Relaxed surfaces of LuTe4CuZn2 (R3m)

Miller indices refer to the conventional cell with roughly a = 4.3 Å, c = 41.6 Å. A slab's termination, or an adsorbate's site, needn't be the most stable one. Unless it was free, the lattice is the bulk crystal's, which may come from another functional.

A (0 1 -1 14) slab (5 Cu, 5 Lu, 20 Te and 10 Zn atoms), relaxed in r2SCAN+rVV10 with the first 11 atoms held:
40
Lattice="4.2838 0 0 0 22.1625 0 0 0 25.6671" pbc="T T F"
Cu 0 18.89 10.941
Te 2.142 17.433 11.099
Te 0 10.44 12.252
Zn 2.142 5.875 12.483
Te 0 4.384 12.599
Lu 2.142 12.445 12.78
Zn 2.142 21.983 12.831
Te 0 20.482 12.933
Cu 2.142 15.992 13.257
Te 0 14.535 13.415
Te 2.142 7.541 14.568
Te 0 16.165 7.532
Te 0 10.048 7.757
Te 0 4.007 8.142
Lu 2.142 18.084 8.293
Zn 2.142 11.269 8.443
Te 0 20.17 8.554
Zn 2.142 5.235 8.793
Cu 2.142 21.243 9.284
Te 2.142 13.347 9.942
Zn 0 8.828 10.07
Te 2.142 7.341 10.313
Zn 0 2.699 10.45
Lu 0 15.392 10.366
Te 2.142 1.203 10.6
Te 2.142 1.53 14.9
Zn 0 3.051 14.917
Lu 0 9.587 15.082
Te 2.142 17.615 15.212
Zn 0 19.151 15.241
Cu 0 13.204 15.683
Te 2.142 11.665 15.771
Zn 2.142 21.792 16.65
Zn 2.142 15.749 16.987
Te 0 4.504 17.156
Lu 2.142 6.466 17.232
Cu 2.142 9.561 17.199
Te 0 20.622 17.434
Te 0 14.596 17.808
Te 0 8.6 18.173

A (11-20) slab (5 Cu, 5 Lu, 20 Te and 10 Zn atoms), relaxed in r2SCAN+rVV10:
40
Lattice="7.4198 0 0 2.4733 13.8364 0 0 0 23.8076" pbc="T T F"
Te 2.534 5.207 7.384
Te 7.431 8.726 7.417
Te 4.797 12.261 7.381
Te 5.006 1.561 7.465
Lu 9.809 13.755 8.041
Zn 7.718 6.219 8.139
Zn 5.207 9.804 8.131
Cu 2.961 2.882 8.212
Cu 6.074 2.465 9.62
Zn 3.613 5.918 9.646
Lu 6.119 13.819 9.642
Te 6.093 5.036 9.748
Zn 8.527 9.327 9.699
Te 1.214 1.847 9.784
Te 3.625 8.609 9.764
Te 8.525 12.036 9.891
Te 4.919 1.722 11.904
Cu 2.501 2.624 11.904
Te 2.434 5.162 11.904
Zn 7.318 5.882 11.904
Te 7.312 8.567 11.904
Zn 4.84 9.489 11.904
Te 4.914 12.162 11.904
Lu 9.866 13.814 11.904
Te 8.525 12.036 13.917
Te 1.214 1.847 14.023
Te 3.625 8.609 14.044
Te 6.093 5.036 14.06
Zn 8.527 9.327 14.109
Cu 6.074 2.465 14.187
Zn 3.613 5.918 14.161
Lu 6.119 13.819 14.165
Cu 2.961 2.882 15.595
Zn 7.718 6.219 15.668
Zn 5.207 9.804 15.676
Lu 9.809 13.755 15.766
Te 5.006 1.561 16.343
Te 2.534 5.207 16.424
Te 7.431 8.726 16.39
Te 4.797 12.261 16.426

A (0001) slab (1 Cu, 1 Lu, 4 Te and 2 Zn atoms), relaxed in r2SCAN+rVV10 with the first 3 atoms held:
8
Lattice="4.2838 0 0 -2.1419 3.7099 0 0 0 26.526" pbc="T T F"
Te 2.142 1.237 11.145
Zn 0 2.473 11.985
Te 0 2.473 14.654
Te 0 0 7.529
Zn 2.142 1.237 8.371
Lu 0 0 16.262
Cu 0 2.473 17.701
Te 2.142 1.237 18.368

A (0 1 -1 11) slab (4 Cu, 4 Lu, 16 Te and 8 Zn atoms), relaxed in r2SCAN+rVV10 with the first 12 atoms held:
32
Lattice="4.2838 0 0 2.1419 19.4032 0 0 0 25.2996" pbc="T T F"
Cu 2.142 2.173 10.601
Te 4.284 0.745 10.931
Zn 4.284 11.439 11.039
Te 2.142 9.973 11.332
Zn 4.284 5.47 12.107
Te 2.142 3.992 12.389
Te 4.284 13.343 12.911
Lu 2.142 15.397 13.196
Cu 2.142 18.975 13.246
Te 4.284 17.548 13.576
Zn 2.142 8.838 13.685
Te 4.284 7.372 13.978
Te 4.284 18.382 7.562
Te 2.142 3.095 8.006
Lu 4.284 0.94 8.07
Te 4.284 12.349 8.561
Cu 4.284 4.003 8.938
Zn 2.142 13.653 9.07
Te 4.284 6.459 9.572
Zn 2.142 7.739 10.102
Te 2.142 15.928 10.248
Lu 4.284 17.982 10.509
Zn 2.142 2.909 14.864
Te 4.284 1.401 15.004
Te 2.142 10.608 15.696
Lu 4.284 12.621 15.676
Zn 4.284 5.688 15.946
Cu 4.284 16.283 15.913
Te 2.142 14.754 16.173
Te 2.142 4.64 16.86
Zn 2.142 19.053 16.928
Te 4.284 17.99 17.822
